Relaxed structures: Pnma ZrPtGe(001) on Fm-3m HfC(100)

4 cells of ZrPtGe(001) on 10 of HfC(100), with [100] along [011]; the film is strained by +2.9% and −1.9% in the plane and −0.2% along its normal. The learned potential PET-MAD placed the film on the substrate, for up to three pairs of terminations. DFT then relaxed up to 6 Å on each side of the interface, with the rest of the substrate held and the rest of the film rigid, and the same atoms of each slab alone.

The interface (50 C, 24 Ge, 50 Hf, 24 Pt and 24 Zr atoms), relaxed in r2SCAN+rVV10:
172
Lattice="6.5507 0 0 0 16.3767 0 0 0 35.84" pbc="T T F"
Hf -0.001 0 7.04
Hf 3.275 0 7.04
C 1.636 1.635 6.959
C 4.912 1.635 6.959
Hf -0.001 3.275 7.04
Hf 3.275 3.275 7.04
C 1.636 4.91 6.959
C 4.912 4.91 6.959
Hf -0.001 6.551 7.04
Hf 3.275 6.551 7.04
C 1.636 8.185 6.959
C 4.912 8.185 6.959
Hf -0.001 9.826 7.04
Hf 3.275 9.826 7.04
C 1.636 11.461 6.959
C 4.912 11.461 6.959
Hf -0.001 13.101 7.04
Hf 3.275 13.101 7.04
C 1.636 14.736 6.959
C 4.912 14.736 6.959
C 3.273 3.273 9.244
C 6.549 3.273 9.244
C 3.273 6.548 9.244
C 6.549 6.548 9.244
C 3.273 9.824 9.244
C 6.549 9.824 9.244
C 3.273 13.099 9.244
C 6.549 13.099 9.244
C 3.273 16.375 9.244
C 6.549 16.375 9.244
Hf 1.638 1.639 9.298
Hf 4.913 1.639 9.298
Hf 1.638 4.914 9.298
Hf 4.913 4.914 9.298
Hf 1.638 8.189 9.298
Hf 4.913 8.189 9.298
Hf 1.638 11.465 9.298
Hf 4.913 11.465 9.298
Hf 1.638 14.74 9.298
Hf 4.913 14.74 9.298
Hf 0 0 11.576
Hf 3.275 0 11.576
C 1.638 1.638 11.576
C 4.913 1.638 11.576
Hf 0 3.275 11.576
Hf 3.275 3.275 11.576
C 1.638 4.913 11.576
C 4.913 4.913 11.576
Hf 0 6.551 11.576
Hf 3.275 6.551 11.576
C 1.638 8.188 11.576
C 4.913 8.188 11.576
Hf 0 9.826 11.576
Hf 3.275 9.826 11.576
C 1.638 11.464 11.576
C 4.913 11.464 11.576
Hf 0 13.101 11.576
Hf 3.275 13.101 11.576
C 1.638 14.739 11.576
C 4.913 14.739 11.576
C 3.292 0 13.848
Hf 1.636 1.621 13.84
Hf 4.926 1.638 13.823
Hf 4.926 14.739 13.824
Hf 1.636 14.756 13.841
C 6.549 0 13.862
C 3.281 3.266 13.884
C 6.545 3.266 13.896
Hf 1.632 4.9 13.9
Hf 4.914 4.914 13.882
C 3.285 6.544 13.945
Hf 1.629 8.188 13.923
Hf 4.908 8.188 13.917
C 3.285 9.833 13.945
Hf 1.632 11.477 13.9
Hf 4.914 11.462 13.882
C 3.281 13.11 13.885
C 6.545 13.111 13.897
C 6.529 6.544 13.952
C 6.529 9.832 13.952
Hf 3.321 0 16.041
Hf 6.516 0 16.108
Hf 0.018 3.192 16.138
Hf 3.281 3.171 16.089
C 1.637 4.869 16.131
C 1.629 8.188 16.112
C 1.636 11.507 16.13
Hf 0.018 13.184 16.139
Hf 3.281 13.206 16.09
C 1.655 1.562 16.156
C 4.929 1.601 16.199
Hf 0.011 6.503 16.244
Hf 3.241 6.486 16.2
Hf 0.011 9.872 16.244
Hf 3.24 9.889 16.2
C 1.655 14.815 16.157
C 4.928 14.776 16.198
C 4.9 4.821 16.379
C 4.91 8.188 16.412
C 4.9 11.555 16.38
Pt 1.748 4.223 18.195
Pt 1.822 8.185 18.168
Pt 1.748 12.146 18.195
Pt 1.7 16.37 18.21
Zr 4.802 4.477 18.586
Zr 4.798 8.186 18.617
Zr 4.803 11.894 18.586
Pt 6.368 2.121 18.936
Pt 6.37 14.247 18.94
Ge 2.632 2.127 19.137
Ge 2.635 14.239 19.139
Pt 0.109 6.244 19.169
Pt 0.109 10.126 19.169
Ge 2.753 6.214 19.342
Ge 2.754 10.156 19.342
Zr 4.56 16.371 19.53
Zr 1.11 3.976 20.861
Zr 1.16 8.185 20.923
Zr 1.109 12.392 20.862
Zr 1.106 16.373 20.883
Ge 5.635 2.073 21.307
Ge 5.635 14.294 21.309
Ge 5.61 6.126 21.362
Ge 5.609 10.241 21.362
Pt 3.116 1.939 21.602
Pt 3.116 14.428 21.603
Pt 3.123 6.107 21.779
Pt 3.122 10.259 21.78
Pt 5.228 16.372 22.698
Pt 5.281 4.09 22.773
Pt 5.317 8.183 22.777
Pt 5.281 12.277 22.774
Ge 2.719 4.037 23.153
Ge 2.731 8.183 23.194
Ge 2.719 12.33 23.153
Ge 2.682 16.372 23.2
Zr 0.795 2.04 23.672
Zr 0.795 6.134 23.672
Zr 0.795 10.228 23.672
Zr 0.795 14.322 23.672
Zr 4.014 2.044 24.707
Zr 4.014 6.138 24.707
Zr 4.014 10.232 24.707
Zr 4.014 14.326 24.707
Ge 5.878 4.09 25.165
Ge 5.878 8.184 25.165
Ge 5.878 12.279 25.165
Ge 5.878 16.373 25.165
Pt 1.922 -0.001 25.585
Pt 1.922 4.093 25.585
Pt 1.922 8.187 25.585
Pt 1.922 12.281 25.585
Pt 6.537 2.043 26.459
Pt 6.537 6.138 26.459
Pt 6.537 10.232 26.459
Pt 6.537 14.326 26.459
Ge 2.577 2.042 27.189
Ge 2.577 6.137 27.189
Ge 2.577 10.231 27.189
Ge 2.577 14.325 27.189
Zr 4.436 4.091 27.555
Zr 4.436 8.186 27.555
Zr 4.436 12.28 27.555
Zr 4.436 16.374 27.555
Zr 0.936 -0.001 28.305
Zr 0.936 4.093 28.305
Zr 0.936 8.187 28.305
Zr 0.936 12.282 28.305
Ge 5.786 2.046 28.969
Ge 5.786 6.14 28.969
Ge 5.786 10.234 28.969
Ge 5.786 14.328 28.969

The strained slab of Pnma ZrPtGe(001) alone (24 Ge, 24 Pt and 24 Zr atoms), relaxed in r2SCAN+rVV10:
72
Lattice="6.5507 0 0 0 16.3767 0 0 0 24" pbc="T T F"
Pt 1.644 4.084 6.68
Pt 1.645 8.179 6.68
Pt 1.644 12.273 6.68
Pt 1.645 16.367 6.68
Ge 2.789 2.038 7.244
Ge 2.789 6.131 7.244
Ge 2.789 10.226 7.244
Ge 2.789 14.319 7.244
Pt 6.446 2.037 7.471
Pt 6.446 6.132 7.471
Pt 6.446 10.226 7.471
Pt 6.446 14.321 7.471
Zr 4.514 4.085 8.066
Zr 4.513 8.178 8.067
Zr 4.514 12.273 8.066
Zr 4.513 16.367 8.067
Zr 1.092 4.085 9.187
Zr 1.092 8.179 9.187
Zr 1.092 12.273 9.187
Zr 1.092 16.368 9.187
Ge 5.697 2.037 9.78
Ge 5.697 6.132 9.78
Ge 5.697 10.226 9.78
Ge 5.697 14.32 9.78
Pt 3.113 2.037 9.895
Pt 3.113 6.131 9.895
Pt 3.113 10.226 9.895
Pt 3.113 14.32 9.895
Pt 5.164 4.084 11.088
Pt 5.164 8.179 11.088
Pt 5.164 12.273 11.088
Pt 5.164 16.367 11.088
Ge 2.65 4.084 11.483
Ge 2.65 8.178 11.483
Ge 2.65 12.272 11.483
Ge 2.65 16.366 11.483
Zr 0.781 2.035 11.998
Zr 0.781 6.129 11.998
Zr 0.781 10.223 11.998
Zr 0.781 14.317 11.998
Zr 4 2.039 13.033
Zr 4 6.133 13.033
Zr 4 10.227 13.033
Zr 4 14.321 13.033
Ge 5.864 4.085 13.491
Ge 5.864 8.179 13.491
Ge 5.864 12.274 13.491
Ge 5.864 16.368 13.491
Pt 1.908 4.088 13.911
Pt 1.908 8.182 13.911
Pt 1.908 12.276 13.911
Pt 1.908 16.371 13.911
Pt 6.522 2.038 14.785
Pt 6.522 6.133 14.785
Pt 6.522 10.227 14.785
Pt 6.522 14.321 14.785
Ge 2.563 2.037 15.515
Ge 2.563 6.131 15.515
Ge 2.563 10.226 15.515
Ge 2.563 14.32 15.515
Zr 4.422 4.086 15.881
Zr 4.422 8.181 15.881
Zr 4.422 12.275 15.881
Zr 4.422 16.369 15.881
Zr 0.922 4.088 16.631
Zr 0.922 8.182 16.631
Zr 0.922 12.277 16.631
Zr 0.922 16.371 16.631
Ge 5.772 2.041 17.296
Ge 5.772 6.135 17.296
Ge 5.772 10.229 17.296
Ge 5.772 14.323 17.296

The interface (50 C, 24 Ge, 50 Hf, 24 Pt and 24 Zr atoms), relaxed in r2SCAN+rVV10:
172
Lattice="6.5507 0 0 0 16.3767 0 0 0 34.56" pbc="T T F"
C 1.636 1.635 6.601
C 4.912 1.635 6.601
C 1.636 4.91 6.601
C 4.912 4.91 6.601
C 1.636 8.185 6.601
C 4.912 8.185 6.601
C 1.636 11.461 6.601
C 4.912 11.461 6.601
C 1.636 14.736 6.601
C 4.912 14.736 6.601
Hf -0.001 0 6.682
Hf 3.275 0 6.682
Hf -0.001 3.275 6.682
Hf 3.275 3.275 6.682
Hf -0.001 6.551 6.682
Hf 3.275 6.551 6.682
Hf -0.001 9.826 6.682
Hf 3.275 9.826 6.682
Hf -0.001 13.101 6.682
Hf 3.275 13.101 6.682
Hf 1.638 1.639 8.94
Hf 4.913 1.639 8.94
C 3.273 3.273 8.885
C 6.549 3.273 8.885
Hf 1.638 4.914 8.94
Hf 4.913 4.914 8.94
C 3.273 6.548 8.885
C 6.549 6.548 8.885
Hf 1.638 8.189 8.94
Hf 4.913 8.189 8.94
C 3.273 9.824 8.885
C 6.549 9.824 8.885
Hf 1.638 11.465 8.94
Hf 4.913 11.465 8.94
C 3.273 13.099 8.885
C 6.549 13.099 8.885
Hf 1.638 14.74 8.94
Hf 4.913 14.74 8.94
C 3.273 16.375 8.885
C 6.549 16.375 8.885
Hf 0 0 11.217
Hf 3.275 0 11.217
C 1.638 1.638 11.217
C 4.913 1.638 11.217
Hf 0 3.275 11.217
Hf 3.275 3.275 11.217
C 1.638 4.913 11.217
C 4.913 4.913 11.217
Hf 0 6.551 11.217
Hf 3.275 6.551 11.217
C 1.638 8.188 11.217
C 4.913 8.188 11.217
Hf 0 9.826 11.217
Hf 3.275 9.826 11.217
C 1.638 11.464 11.217
C 4.913 11.464 11.217
Hf 0 13.101 11.217
Hf 3.275 13.101 11.217
C 1.638 14.739 11.217
C 4.913 14.739 11.217
C 3.29 0.001 13.537
C 6.549 -0.001 13.514
Hf 1.643 1.636 13.494
Hf 4.914 1.637 13.492
C 3.289 3.274 13.538
C 6.549 3.276 13.515
Hf 1.644 4.899 13.522
Hf 4.909 4.914 13.513
C 6.545 6.554 13.545
Hf 1.652 8.183 13.54
Hf 4.891 8.19 13.513
C 6.543 9.823 13.547
Hf 1.653 11.472 13.537
Hf 4.894 11.46 13.515
C 6.55 13.098 13.539
Hf 4.91 14.738 13.512
Hf 1.643 14.751 13.524
C 3.285 6.554 13.565
C 3.286 9.821 13.573
C 3.284 13.097 13.563
Hf 6.527 0.007 15.72
Hf 6.53 3.268 15.721
Hf 0.022 9.825 15.734
Hf 6.539 13.112 15.749
Hf 3.295 0.041 15.773
C 1.65 1.634 15.816
Hf 3.292 3.232 15.773
C 1.647 4.867 15.81
C 4.948 4.959 15.843
Hf 3.278 6.48 15.832
Hf 6.547 6.529 15.752
C 1.613 8.175 15.762
C 1.623 11.482 15.771
Hf 3.283 13.166 15.828
C 4.953 14.69 15.848
C 1.648 14.785 15.827
C 4.977 1.642 15.918
Hf 3.285 9.84 15.9
C 4.917 11.414 15.893
C 4.885 8.2 15.986
Pt 1.429 8.052 17.814
Pt 1.433 11.676 17.824
Pt 1.428 4.167 17.853
Pt 1.43 15.591 17.862
Ge 3.97 7.921 18.11
Ge 3.977 11.887 18.209
Ge 3.873 3.785 18.418
Ge 3.873 15.963 18.431
Zr 5.619 1.676 18.458
Zr 5.753 5.654 18.668
Zr 5.837 9.986 18.703
Zr 5.744 14.071 18.665
Zr 2.541 1.69 19.673
Zr 2.603 5.923 19.714
Zr 2.636 9.888 19.739
Zr 2.597 13.861 19.746
Ge 0.724 3.726 20.189
Ge 0.713 7.861 20.185
Ge 0.721 11.939 20.221
Ge 0.711 16.044 20.188
Pt 4.763 7.852 20.553
Pt 4.762 3.744 20.718
Pt 4.756 11.954 20.653
Pt 4.755 16.039 20.727
Pt 0.111 1.702 21.62
Pt 0.154 5.79 21.589
Pt 0.153 9.891 21.596
Pt 0.143 14.004 21.611
Ge 4.071 1.706 22.025
Ge 4.128 5.824 22.036
Ge 4.137 9.879 22.053
Ge 4.112 13.98 22.058
Zr 2.244 3.768 22.507
Zr 2.261 7.849 22.514
Zr 2.262 11.924 22.533
Zr 2.237 16.025 22.509
Zr 5.556 3.751 23.526
Zr 5.556 7.845 23.526
Zr 5.556 11.939 23.526
Zr 5.556 16.033 23.526
Ge 0.834 1.701 24.059
Ge 0.834 5.795 24.059
Ge 0.834 9.889 24.059
Ge 0.834 13.983 24.059
Pt 3.386 1.703 24.452
Pt 3.386 5.797 24.452
Pt 3.386 9.892 24.452
Pt 3.386 13.986 24.452
Pt 1.427 3.748 25.447
Pt 1.427 7.842 25.447
Pt 1.427 11.937 25.447
Pt 1.427 16.031 25.447
Ge 3.97 3.75 25.751
Ge 3.97 7.844 25.751
Ge 3.97 11.938 25.751
Ge 3.97 16.032 25.751
Zr 5.951 1.706 26.507
Zr 5.951 5.8 26.507
Zr 5.951 9.894 26.507
Zr 5.951 13.988 26.507
Zr 2.572 1.707 27.343
Zr 2.572 5.801 27.343
Zr 2.572 9.895 27.343
Zr 2.572 13.989 27.343
Pt 4.774 3.748 28.025
Ge 0.806 3.751 28.022
Ge 0.806 7.846 28.022
Pt 4.774 7.842 28.025
Ge 0.806 11.94 28.022
Pt 4.774 11.936 28.025
Ge 0.806 16.034 28.022
Pt 4.774 16.03 28.025

The strained slab of Pnma ZrPtGe(001) alone (24 Ge, 24 Pt and 24 Zr atoms), relaxed in r2SCAN+rVV10:
72
Lattice="6.5507 0 0 0 16.3767 0 0 0 23.04" pbc="T T F"
Pt 1.375 3.726 6.533
Ge 3.968 3.725 6.544
Pt 1.375 7.82 6.533
Ge 3.968 7.82 6.544
Pt 1.375 11.914 6.533
Ge 3.968 11.914 6.544
Pt 1.375 16.009 6.533
Ge 3.968 16.008 6.544
Zr 5.787 1.678 7.206
Zr 5.787 5.773 7.206
Zr 5.787 9.867 7.206
Zr 5.787 13.961 7.206
Zr 2.591 1.679 8.098
Zr 2.591 5.773 8.098
Zr 2.591 9.867 8.098
Zr 2.591 13.961 8.098
Ge 0.608 3.725 8.806
Ge 0.608 7.82 8.806
Ge 0.608 11.914 8.805
Ge 0.608 16.008 8.806
Pt 4.616 3.725 9.082
Pt 4.616 7.82 9.082
Pt 4.616 11.914 9.082
Pt 4.616 16.008 9.082
Pt 0.015 1.678 10.087
Pt 0.015 5.772 10.087
Pt 0.015 9.867 10.087
Pt 0.015 13.961 10.087
Ge 4.009 1.678 10.511
Ge 4.009 5.772 10.511
Ge 4.009 9.867 10.511
Ge 4.009 13.961 10.511
Zr 2.174 3.725 11.022
Zr 2.174 7.819 11.022
Zr 2.174 11.913 11.022
Zr 2.174 16.007 11.022
Zr 5.454 3.726 12.01
Zr 5.454 7.82 12.01
Zr 5.454 11.914 12.01
Zr 5.454 16.008 12.01
Ge 0.732 1.676 12.544
Ge 0.732 5.77 12.544
Ge 0.732 9.864 12.544
Ge 0.732 13.959 12.544
Pt 3.284 1.678 12.936
Pt 3.284 5.773 12.936
Pt 3.284 9.867 12.936
Pt 3.284 13.961 12.936
Pt 1.325 3.723 13.931
Pt 1.325 7.817 13.931
Pt 1.325 11.912 13.931
Pt 1.325 16.006 13.931
Ge 3.868 3.725 14.235
Ge 3.868 7.819 14.235
Ge 3.868 11.913 14.235
Ge 3.868 16.007 14.235
Zr 5.849 1.681 14.991
Zr 5.849 5.775 14.991
Zr 5.849 9.869 14.991
Zr 5.849 13.963 14.991
Zr 2.47 1.682 15.827
Zr 2.47 5.776 15.827
Zr 2.47 9.87 15.827
Zr 2.47 13.965 15.827
Ge 0.705 3.727 16.507
Pt 4.673 3.723 16.509
Ge 0.705 7.821 16.507
Pt 4.673 7.817 16.509
Ge 0.705 11.915 16.507
Pt 4.673 11.911 16.509
Ge 0.705 16.009 16.507
Pt 4.673 16.006 16.509

The interface (50 C, 24 Ge, 50 Hf, 24 Pt and 24 Zr atoms), relaxed in r2SCAN+rVV10:
172
Lattice="6.5507 0 0 0 16.3767 0 0 0 35.84" pbc="T T F"
C 1.636 1.635 7.044
C 4.912 1.635 7.044
C 1.636 4.91 7.044
C 4.912 4.91 7.044
C 1.636 8.185 7.044
C 4.912 8.185 7.044
C 1.636 11.461 7.044
C 4.912 11.461 7.044
C 1.636 14.736 7.044
C 4.912 14.736 7.044
Hf -0.001 0 7.124
Hf 3.275 0 7.124
Hf -0.001 3.275 7.124
Hf 3.275 3.275 7.124
Hf -0.001 6.551 7.124
Hf 3.275 6.551 7.124
Hf -0.001 9.826 7.124
Hf 3.275 9.826 7.124
Hf -0.001 13.101 7.124
Hf 3.275 13.101 7.124
C 3.273 3.273 9.328
C 6.549 3.273 9.328
C 3.273 6.548 9.328
C 6.549 6.548 9.328
C 3.273 9.824 9.328
C 6.549 9.824 9.328
C 3.273 13.099 9.328
C 6.549 13.099 9.328
C 3.273 16.375 9.328
C 6.549 16.375 9.328
Hf 1.638 1.639 9.383
Hf 4.913 1.639 9.383
Hf 1.638 4.914 9.383
Hf 4.913 4.914 9.383
Hf 1.638 8.189 9.383
Hf 4.913 8.189 9.383
Hf 1.638 11.465 9.383
Hf 4.913 11.465 9.383
Hf 1.638 14.74 9.383
Hf 4.913 14.74 9.383
Hf 0 0 11.66
Hf 3.275 0 11.66
C 1.638 1.638 11.66
C 4.913 1.638 11.66
Hf 0 3.275 11.66
Hf 3.275 3.275 11.66
C 1.638 4.913 11.66
C 4.913 4.913 11.66
Hf 0 6.551 11.66
Hf 3.275 6.551 11.66
C 1.638 8.188 11.66
C 4.913 8.188 11.66
Hf 0 9.826 11.66
Hf 3.275 9.826 11.66
C 1.638 11.464 11.66
C 4.913 11.464 11.66
Hf 0 13.101 11.66
Hf 3.275 13.101 11.66
C 1.638 14.739 11.66
C 4.913 14.739 11.66
Hf 1.634 1.623 13.93
Hf 4.91 1.644 13.937
Hf 1.635 4.913 13.905
Hf 4.888 4.913 13.928
Hf 1.634 8.203 13.93
Hf 4.91 8.182 13.937
C 3.281 3.28 13.966
C 6.529 3.275 13.973
C 3.281 6.546 13.966
C 6.529 6.551 13.973
C 3.282 9.834 14.012
C 6.538 9.834 13.99
Hf 1.636 11.479 13.988
Hf 4.906 11.474 13.986
C 3.276 13.101 14.048
Hf 1.636 14.723 13.988
Hf 4.906 14.729 13.986
C 3.282 16.369 14.012
C 6.538 16.369 13.99
C 6.548 13.101 14.064
C 1.649 1.663 16.108
C 1.649 8.163 16.108
Hf 3.284 0.04 16.223
Hf 6.53 0.019 16.186
Hf 0.023 3.329 16.156
Hf 3.22 3.289 16.176
C 1.604 4.913 16.185
Hf 0.024 6.496 16.156
Hf 3.22 6.537 16.176
Hf 3.285 9.786 16.223
Hf 6.53 9.806 16.186
Hf 3.282 13.101 16.329
Hf 6.544 13.101 16.312
C 4.899 1.691 16.432
C 4.913 4.913 16.363
C 4.899 8.135 16.432
C 1.626 11.426 16.391
C 4.907 11.422 16.445
C 1.626 14.777 16.392
C 4.907 14.781 16.445
Ge 1.378 1.571 18.02
Ge 1.378 8.256 18.02
Ge 3.925 4.913 18.293
Zr 5.07 2.146 18.685
Zr 5.071 7.68 18.685
Zr 1.533 11.088 18.652
Zr 1.533 15.115 18.653
Zr 4.939 11.162 18.782
Zr 4.939 15.041 18.781
Ge 3.126 13.102 19.057
Pt 3.105 0.595 19.719
Pt 3.105 9.231 19.716
Zr 2.121 3.29 19.814
Zr 2.121 6.539 19.816
Ge 0.202 13.102 19.945
Ge 0.098 4.914 20.057
Ge 0.13 0.715 20.378
Ge 0.132 9.113 20.378
Pt 4.34 4.915 20.75
Pt 4.439 13.102 21.054
Pt 6.389 2.873 21.572
Pt 6.389 6.955 21.573
Pt 6.457 11.198 21.603
Pt 6.458 15.005 21.603
Ge 3.912 10.746 21.71
Ge 3.913 15.458 21.711
Ge 3.886 2.652 21.855
Ge 3.885 7.176 21.856
Zr 1.953 0.849 22.507
Zr 1.953 8.979 22.506
Zr 2.032 13.102 22.493
Zr 1.964 4.914 22.559
Zr 5.254 0.818 23.501
Zr 5.243 4.914 23.454
Zr 5.254 9.01 23.502
Zr 5.262 13.102 23.6
Ge 0.631 2.867 24.017
Ge 0.631 6.961 24.017
Ge 0.631 11.055 24.017
Ge 0.631 15.15 24.017
Pt 3.181 2.866 24.309
Pt 3.181 6.961 24.309
Pt 3.181 11.055 24.309
Pt 3.181 15.149 24.309
Pt 0.753 0.822 25.625
Ge 3.318 0.819 25.647
Pt 0.753 4.916 25.625
Ge 3.318 4.913 25.647
Pt 0.753 9.011 25.625
Ge 3.318 9.007 25.647
Pt 0.753 13.105 25.625
Ge 3.318 13.101 25.647
Zr 5.361 2.868 26.25
Zr 5.361 6.962 26.25
Zr 5.361 11.056 26.25
Zr 5.361 15.15 26.25
Zr 2.184 2.868 27.385
Zr 2.184 6.962 27.385
Zr 2.184 11.056 27.385
Zr 2.184 15.151 27.385
Pt 4.173 0.827 27.935
Pt 4.173 4.921 27.935
Pt 4.173 9.015 27.935
Pt 4.173 13.109 27.935
Ge 0.497 0.821 28.26
Ge 0.497 4.915 28.26
Ge 0.497 9.009 28.26
Ge 0.497 13.103 28.26
Pt 5.886 2.868 28.771
Pt 5.886 6.962 28.771
Pt 5.886 11.056 28.771
Pt 5.886 15.151 28.771

The strained slab of Pnma ZrPtGe(001) alone (24 Ge, 24 Pt and 24 Zr atoms), relaxed in r2SCAN+rVV10:
72
Lattice="6.5507 0 0 0 16.3767 0 0 0 24" pbc="T T F"
Ge 2.929 0.823 6.755
Ge 2.929 4.917 6.755
Ge 2.929 9.011 6.755
Ge 2.929 13.106 6.755
Zr 4.667 2.87 7.365
Zr 4.668 6.965 7.365
Zr 4.668 11.059 7.365
Zr 4.668 15.153 7.365
Zr 1.595 2.87 8.122
Zr 1.595 6.964 8.122
Zr 1.595 11.059 8.122
Zr 1.595 15.153 8.122
Ge 6.282 0.823 8.416
Ge 6.282 4.917 8.417
Ge 6.283 9.011 8.415
Ge 6.282 13.106 8.416
Pt 3.747 0.823 9.211
Pt 3.746 4.917 9.211
Pt 3.747 9.011 9.211
Pt 3.747 13.105 9.211
Pt 5.647 2.87 10.104
Pt 5.647 6.964 10.104
Pt 5.647 11.058 10.104
Pt 5.647 15.152 10.104
Ge 3.037 2.87 10.458
Ge 3.037 6.964 10.458
Ge 3.037 11.058 10.458
Ge 3.037 15.153 10.458
Zr 1.145 0.823 10.896
Zr 1.145 4.917 10.897
Zr 1.145 9.011 10.896
Zr 1.145 13.105 10.896
Zr 4.489 0.823 12.012
Zr 4.489 4.917 12.012
Zr 4.489 9.011 12.012
Zr 4.489 13.105 12.012
Ge 6.427 2.87 12.552
Ge 6.427 6.964 12.552
Ge 6.427 11.058 12.552
Ge 6.427 15.152 12.552
Pt 2.426 2.869 12.844
Pt 2.426 6.963 12.844
Pt 2.426 11.058 12.844
Pt 2.426 15.152 12.844
Ge 2.563 0.822 14.183
Pt 6.548 0.825 14.161
Ge 2.563 4.916 14.183
Pt 6.548 4.919 14.161
Ge 2.563 9.01 14.183
Pt 6.548 9.013 14.161
Ge 2.563 13.104 14.183
Pt 6.548 13.108 14.161
Zr 4.606 2.871 14.785
Zr 4.606 6.965 14.785
Zr 4.606 11.059 14.785
Zr 4.606 15.153 14.785
Zr 1.429 2.871 15.921
Zr 1.429 6.965 15.921
Zr 1.429 11.059 15.921
Zr 1.429 15.153 15.921
Pt 3.417 0.83 16.471
Pt 3.417 4.924 16.471
Pt 3.417 9.018 16.471
Pt 3.417 13.112 16.471
Ge 6.292 0.823 16.796
Ge 6.292 4.917 16.796
Ge 6.292 9.012 16.796
Ge 6.292 13.106 16.796
Pt 5.13 2.871 17.306
Pt 5.13 6.965 17.306
Pt 5.13 11.059 17.306
Pt 5.13 15.154 17.306
